Relaxed surfaces of CdMg2Te3 (Cmc21)

Miller indices refer to the conventional cell with roughly a = 13.7 Å, b = 7.9 Å, c = 7.5 Å. A slab's termination, or an adsorbate's site, needn't be the most stable one. Unless it was free, the lattice is the bulk crystal's, which may come from another functional.

A (100) slab (4 Cd, 8 Mg and 12 Te atoms), relaxed in r2SCAN+rVV10 with the first 8 atoms held:
24
Lattice="7.4797 0 0 0 7.9124 0 0 0 25.794" pbc="T T F"
Te 4.644 1.347 11.75
Cd 7.475 1.33 11.75
Te 0.904 6.565 11.75
Cd 3.735 6.583 11.75
Mg 3.743 2.64 14.044
Mg 0.003 5.273 14.044
Te 0.954 2.655 14.06
Te 4.694 5.258 14.06
Te 4.612 1.448 7.03
Te 0.872 6.465 7.03
Mg 7.166 0.882 7.74
Mg 3.426 7.03 7.74
Te 0.969 2.645 9.441
Mg 3.791 2.615 9.387
Mg 0.051 5.297 9.387
Te 4.709 5.267 9.441
Te 4.693 1.306 16.29
Te 0.953 6.606 16.29
Mg 0.029 1.343 16.376
Mg 3.769 6.57 16.376
Cd 3.372 3.086 18.015
Cd 7.111 4.826 18.015
Te 0.808 2.466 18.78
Te 4.547 5.447 18.78

A (110) slab (4 Cd, 8 Mg and 12 Te atoms), relaxed in r2SCAN+rVV10:
24
Lattice="7.4797 0 0 0 7.9139 0 0 0 25.807" pbc="T T F"
Te 0.929 1.484 6.998
Te 4.626 6.461 7.014
Mg 3.465 0.884 7.768
Cd 7.193 7.064 7.793
Mg 0.094 2.645 9.356
Mg 3.832 5.279 9.373
Te 4.758 2.633 9.474
Te 1.019 5.282 9.536
Te 0.976 1.312 11.677
Te 4.767 6.556 11.7
Cd 3.817 1.317 11.817
Mg 0.084 6.58 11.824
Cd 0.077 2.638 13.99
Mg 3.824 5.289 13.983
Te 4.716 2.643 14.13
Te 1.027 5.314 14.107
Te 1.018 1.322 16.333
Te 4.759 6.587 16.271
Mg 0.092 6.591 16.434
Mg 3.833 1.311 16.451
Mg 7.204 3.071 18.039
Cd 3.453 4.806 18.014
Te 4.669 2.472 18.809
Te 0.886 5.408 18.793

A (310) slab (6 Cd, 12 Mg and 18 Te atoms), relaxed in r2SCAN+rVV10:
36
Lattice="7.4797 0 0 0 13.7056 0 0 0 23.6414" pbc="T T F"
Te 0.871 0.028 6.927
Te 0.825 9.108 6.92
Te 0.874 4.575 6.967
Mg 3.369 0.008 7.877
Mg 3.375 4.565 7.892
Cd 3.335 9.135 7.917
Mg 0.149 2.295 8.35
Mg 0.148 6.84 8.372
Cd 0.189 11.427 8.363
Te 4.775 2.283 8.549
Te 4.778 6.83 8.599
Te 4.749 11.443 8.599
Te 1.009 2.258 11.051
Te 1.063 6.879 11.051
Te 1.062 11.419 11.104
Cd 3.849 2.275 11.262
Mg 3.861 6.863 11.252
Mg 3.86 11.422 11.258
Cd 0.109 4.577 12.38
Mg 0.12 9.136 12.384
Mg 0.121 13.694 12.389
Te 4.802 9.139 12.538
Te 4.749 4.594 12.591
Te 4.803 13.678 12.59
Te 1.038 0.022 15.043
Te 1.009 9.115 15.042
Te 1.036 4.569 15.092
Mg 3.888 0.012 15.269
Mg 3.889 4.557 15.291
Cd 3.929 9.13 15.278
Mg 7.115 2.287 15.749
Cd 7.075 11.423 15.724
Mg 7.109 6.844 15.764
Te 4.614 2.277 16.674
Te 4.611 6.824 16.714
Te 4.565 11.449 16.722

A (010) slab (6 Cd, 12 Mg and 18 Te atoms), relaxed in r2SCAN+rVV10:
36
Lattice="7.4797 0 0 0 13.7082 0 0 0 23.6457" pbc="T T F"
Te 4.612 2.322 6.929
Te 4.612 11.386 6.929
Te 4.563 6.854 6.957
Mg 7.112 2.286 7.877
Cd 7.075 6.854 7.94
Mg 7.112 11.422 7.877
Cd 3.936 0 8.345
Mg 3.885 4.572 8.372
Mg 3.885 9.136 8.372
Te 1.011 0 8.55
Te 1.036 4.547 8.604
Te 1.036 9.161 8.604
Te 4.748 0 11.104
Te 4.803 4.548 11.051
Te 4.803 9.161 11.051
Cd 0.11 0 11.264
Mg 0.12 4.557 11.26
Mg 0.12 9.151 11.26
Mg 3.86 2.297 12.386
Cd 3.85 6.854 12.382
Mg 3.86 11.412 12.386
Te 1.008 6.854 12.541
Te 1.063 2.307 12.595
Te 1.063 11.402 12.595
Te 4.775 2.307 15.042
Te 4.775 11.401 15.042
Te 4.751 6.854 15.095
Mg 0.145 2.282 15.274
Cd 0.197 6.854 15.301
Mg 0.145 11.426 15.274
Cd 3.335 0 15.706
Mg 3.372 4.568 15.769
Mg 3.372 9.14 15.769
Te 0.823 0 16.689
Te 0.872 4.532 16.717
Te 0.872 9.176 16.717
